Relaxed structures from a DFT study of atomic Cl adsorbed on bare Ta(110)

They can include metastable forms and reference structures, such as a clean host or a free molecule. Learned potentials proposed many of the starting structures, and made any amorphous part.

A slab (ClTa64), relaxed in r2SCAN+rVV10 with the first 32 atoms held:
65
Lattice="11.4097 0 0 -3.8032 10.7572 0 0 0 24" pbc="T T F"
Ta 0.951 1.345 5
Ta 3.803 1.345 5
Ta 6.656 1.345 5
Ta 9.508 1.345 5
Ta 0 4.034 5
Ta 2.852 4.034 5
Ta 5.705 4.034 5
Ta 8.557 4.034 5
Ta -0.951 6.723 5
Ta 1.902 6.723 5
Ta 4.754 6.723 5
Ta 7.606 6.723 5
Ta -1.902 9.412 5
Ta 0.951 9.412 5
Ta 3.803 9.412 5
Ta 6.656 9.412 5
Ta 0 0 7.329
Ta 2.852 0 7.329
Ta 5.705 0 7.329
Ta 8.557 0 7.329
Ta -0.951 2.689 7.329
Ta 1.902 2.689 7.329
Ta 4.754 2.689 7.329
Ta 7.606 2.689 7.329
Ta -1.902 5.379 7.329
Ta 0.951 5.379 7.329
Ta 3.803 5.379 7.329
Ta 6.656 5.379 7.329
Ta -2.852 8.068 7.329
Ta 0 8.068 7.329
Ta 2.852 8.068 7.329
Ta 5.705 8.068 7.329
Ta 0.949 1.346 9.638
Ta 3.799 1.348 9.646
Ta 9.517 1.357 9.622
Ta -0.001 4.035 9.648
Ta 2.851 4.035 9.638
Ta 8.558 4.034 9.641
Ta -0.951 6.723 9.641
Ta 1.893 6.711 9.622
Ta 7.613 6.719 9.648
Ta 6.654 1.34 9.656
Ta 5.706 4.032 9.655
Ta 4.761 6.724 9.658
Ta -1.9 9.412 9.655
Ta 0.955 9.415 9.656
Ta 3.806 9.411 9.696
Ta 6.657 9.406 9.658
Ta 2.854 0.022 11.891
Ta 5.673 0.022 11.897
Ta 8.622 0.09 11.928
Ta 1.896 2.693 11.872
Ta 4.734 2.68 11.89
Ta 7.596 2.689 11.878
Ta 10.451 2.684 11.884
Ta -1.892 5.372 11.879
Ta 0.953 5.387 11.884
Ta 3.82 5.368 11.868
Ta 6.681 5.385 11.893
Ta 2.789 7.977 11.928
Ta 5.739 8.044 11.918
Ta 8.559 8.042 11.893
Ta -0.003 8.078 11.878
Ta -3.787 10.745 11.868
Cl 4.002 9.272 13.715

A slab (ClTa64), relaxed in r2SCAN+rVV10 with the first 32 atoms held:
65
Lattice="11.4097 0 0 -3.8032 10.7572 0 0 0 24" pbc="T T F"
Ta 0.951 1.345 5
Ta 3.803 1.345 5
Ta 6.656 1.345 5
Ta 9.508 1.345 5
Ta 0 4.034 5
Ta 2.852 4.034 5
Ta 5.705 4.034 5
Ta 8.557 4.034 5
Ta -0.951 6.723 5
Ta 1.902 6.723 5
Ta 4.754 6.723 5
Ta 7.606 6.723 5
Ta -1.902 9.412 5
Ta 0.951 9.412 5
Ta 3.803 9.412 5
Ta 6.656 9.412 5
Ta 0 0 7.329
Ta 2.852 0 7.329
Ta 5.705 0 7.329
Ta 8.557 0 7.329
Ta -0.951 2.689 7.329
Ta 1.902 2.689 7.329
Ta 4.754 2.689 7.329
Ta 7.606 2.689 7.329
Ta -1.902 5.379 7.329
Ta 0.951 5.379 7.329
Ta 3.803 5.379 7.329
Ta 6.656 5.379 7.329
Ta -2.852 8.068 7.329
Ta 0 8.068 7.329
Ta 2.852 8.068 7.329
Ta 5.705 8.068 7.329
Ta 0.95 1.346 9.648
Ta 3.802 1.345 9.638
Ta 9.509 1.345 9.641
Ta 0 4.033 9.641
Ta 2.844 4.022 9.622
Ta 8.564 4.029 9.647
Ta -1.903 9.414 9.638
Ta 0.947 9.415 9.646
Ta 6.665 9.425 9.622
Ta 6.657 1.343 9.655
Ta 5.712 4.034 9.658
Ta -0.949 6.723 9.655
Ta 1.906 6.726 9.656
Ta 4.757 6.721 9.697
Ta 7.609 6.717 9.658
Ta 3.802 9.408 9.656
Ta 2.848 0.003 11.873
Ta 8.548 -0.001 11.878
Ta -0.94 2.682 11.879
Ta 1.904 2.698 11.883
Ta 4.771 2.677 11.868
Ta 7.632 2.696 11.893
Ta 3.741 5.287 11.928
Ta 0.948 5.387 11.878
Ta 6.692 5.353 11.919
Ta 9.51 5.353 11.893
Ta -2.835 8.056 11.868
Ta 0.002 8.089 11.89
Ta 2.822 8.089 11.895
Ta 5.77 8.157 11.928
Ta 1.882 10.748 11.89
Ta 7.599 10.752 11.883
Cl 4.961 6.577 13.715

A slab (ClTa64), relaxed in rev-vdW-DF2 with the first 32 atoms held:
65
Lattice="11.4314 0 0 -3.8105 10.7776 0 0 0 24.0456" pbc="T T F"
Ta 0.953 1.348 5.009
Ta 3.81 1.348 5.009
Ta 6.669 1.348 5.009
Ta 9.526 1.348 5.009
Ta 0 4.042 5.009
Ta 2.857 4.042 5.009
Ta 5.716 4.042 5.009
Ta 8.573 4.042 5.009
Ta -0.953 6.736 5.009
Ta 1.906 6.736 5.009
Ta 4.763 6.736 5.009
Ta 7.621 6.736 5.009
Ta -1.906 9.43 5.009
Ta 0.953 9.43 5.009
Ta 3.81 9.43 5.009
Ta 6.669 9.43 5.009
Ta 0 0 7.343
Ta 2.857 0 7.343
Ta 5.716 0 7.343
Ta 8.573 0 7.343
Ta -0.953 2.694 7.343
Ta 1.906 2.694 7.343
Ta 4.763 2.694 7.343
Ta 7.621 2.694 7.343
Ta -1.906 5.389 7.343
Ta 0.953 5.389 7.343
Ta 3.81 5.389 7.343
Ta 6.669 5.389 7.343
Ta -2.857 8.083 7.343
Ta 0 8.083 7.343
Ta 2.857 8.083 7.343
Ta 5.716 8.083 7.343
Ta 9.531 1.356 9.643
Ta 1.898 6.728 9.643
Ta 0.949 1.348 9.656
Ta 3.807 1.35 9.666
Ta 6.67 1.342 9.674
Ta -0.002 4.043 9.665
Ta 2.856 4.045 9.656
Ta 5.716 4.04 9.67
Ta 8.574 4.041 9.66
Ta -0.952 6.736 9.66
Ta 4.771 6.734 9.676
Ta 7.628 6.731 9.667
Ta -1.903 9.43 9.67
Ta 0.958 9.431 9.674
Ta 3.814 9.428 9.721
Ta 6.673 9.424 9.677
Ta 2.85 0.017 11.906
Ta 5.674 0.029 11.897
Ta 1.9 2.698 11.89
Ta 4.745 2.697 11.906
Ta 7.618 2.689 11.901
Ta 10.465 2.686 11.899
Ta -1.889 5.378 11.899
Ta 0.956 5.404 11.899
Ta 3.824 5.377 11.886
Ta 6.692 5.388 11.909
Ta 5.771 8.044 11.936
Ta -2.849 8.062 11.91
Ta 0.004 8.088 11.901
Ta -3.794 10.769 11.886
Ta 8.62 0.078 11.954
Ta 2.8 8.013 11.954
Cl 4.172 9.174 13.764

A slab (ClTa64), relaxed in vdW-DF2 with the first 32 atoms held:
65
Lattice="11.7143 0 0 -3.9048 11.0444 0 0 0 24.6408" pbc="T T F"
Ta 0.976 1.381 5.133
Ta 3.905 1.381 5.133
Ta 6.834 1.381 5.133
Ta 9.762 1.381 5.133
Ta 0 4.142 5.133
Ta 2.928 4.142 5.133
Ta 5.857 4.142 5.133
Ta 8.786 4.142 5.133
Ta -0.976 6.902 5.133
Ta 1.953 6.902 5.133
Ta 4.881 6.902 5.133
Ta 7.809 6.902 5.133
Ta -1.953 9.663 5.133
Ta 0.976 9.663 5.133
Ta 3.905 9.663 5.133
Ta 6.834 9.663 5.133
Ta 0 0 7.525
Ta 2.928 0 7.525
Ta 5.857 0 7.525
Ta 8.786 0 7.525
Ta -0.976 2.761 7.525
Ta 1.953 2.761 7.525
Ta 4.881 2.761 7.525
Ta 7.809 2.761 7.525
Ta -1.953 5.523 7.525
Ta 0.976 5.523 7.525
Ta 3.905 5.523 7.525
Ta 6.834 5.523 7.525
Ta -2.928 8.283 7.525
Ta 0 8.283 7.525
Ta 2.928 8.283 7.525
Ta 5.857 8.283 7.525
Ta 0.972 1.382 9.894
Ta 3.901 1.383 9.903
Ta 6.837 1.376 9.909
Ta 9.765 1.388 9.885
Ta -0.002 4.143 9.907
Ta 2.926 4.145 9.893
Ta 5.857 4.14 9.907
Ta 8.788 4.14 9.897
Ta -0.974 6.901 9.898
Ta 1.946 6.897 9.885
Ta 4.89 6.9 9.915
Ta 7.817 6.897 9.904
Ta -1.95 9.664 9.907
Ta 0.981 9.662 9.909
Ta 6.839 9.656 9.915
Ta 3.909 9.661 9.967
Ta 2.918 0.019 12.194
Ta 5.805 0.037 12.171
Ta 10.717 2.745 12.189
Ta 1.946 2.766 12.179
Ta 4.859 2.765 12.194
Ta 7.808 2.751 12.19
Ta -1.929 5.505 12.185
Ta 0.984 5.548 12.189
Ta 3.921 5.503 12.173
Ta 6.86 5.521 12.198
Ta 5.94 8.225 12.218
Ta -2.918 8.259 12.199
Ta 0.009 8.287 12.191
Ta -3.881 11.035 12.173
Ta 8.83 0.087 12.252
Ta 2.861 8.212 12.252
Cl 4.328 9.365 14.14

A slab (ClTa64), relaxed in RPBE with the first 32 atoms held:
65
Lattice="11.5683 0 0 -3.8561 10.9067 0 0 0 24.3336" pbc="T T F"
Ta 0.964 1.364 5.069
Ta 3.856 1.364 5.069
Ta 6.748 1.364 5.069
Ta 9.64 1.364 5.069
Ta 0 4.09 5.069
Ta 2.892 4.09 5.069
Ta 5.784 4.09 5.069
Ta 8.676 4.09 5.069
Ta -0.964 6.816 5.069
Ta 1.928 6.816 5.069
Ta 4.82 6.816 5.069
Ta 7.712 6.816 5.069
Ta -1.928 9.543 5.069
Ta 0.964 9.543 5.069
Ta 3.856 9.543 5.069
Ta 6.748 9.543 5.069
Ta 0 0 7.431
Ta 2.892 0 7.431
Ta 5.784 0 7.431
Ta 8.676 0 7.431
Ta -0.964 2.726 7.431
Ta 1.928 2.726 7.431
Ta 4.82 2.726 7.431
Ta 7.712 2.726 7.431
Ta -1.928 5.454 7.431
Ta 0.964 5.454 7.431
Ta 3.856 5.454 7.431
Ta 6.748 5.454 7.431
Ta -2.892 8.18 7.431
Ta 0 8.18 7.431
Ta 2.892 8.18 7.431
Ta 5.784 8.18 7.431
Ta 0.961 1.365 9.771
Ta 3.853 1.366 9.781
Ta 6.75 1.358 9.787
Ta 9.645 1.371 9.761
Ta -0.002 4.091 9.784
Ta 2.89 4.092 9.771
Ta 5.786 4.088 9.786
Ta 8.678 4.089 9.776
Ta -0.962 6.815 9.776
Ta 1.923 6.81 9.761
Ta 4.829 6.814 9.791
Ta 7.72 6.811 9.782
Ta -1.925 9.543 9.787
Ta 0.969 9.543 9.787
Ta 3.86 9.54 9.838
Ta 6.754 9.536 9.791
Ta 2.888 0.017 12.041
Ta 5.74 0.031 12.027
Ta 1.924 2.729 12.023
Ta 4.803 2.725 12.041
Ta 7.711 2.719 12.034
Ta 10.587 2.713 12.034
Ta -1.91 5.441 12.032
Ta 3.871 5.436 12.019
Ta 0.971 5.474 12.034
Ta 6.774 5.457 12.043
Ta 0.007 8.184 12.034
Ta 8.682 8.155 12.043
Ta -3.834 10.898 12.019
Ta 8.728 0.076 12.095
Ta 2.838 8.106 12.095
Ta 5.84 8.141 12.068
Cl 4.227 9.281 13.934
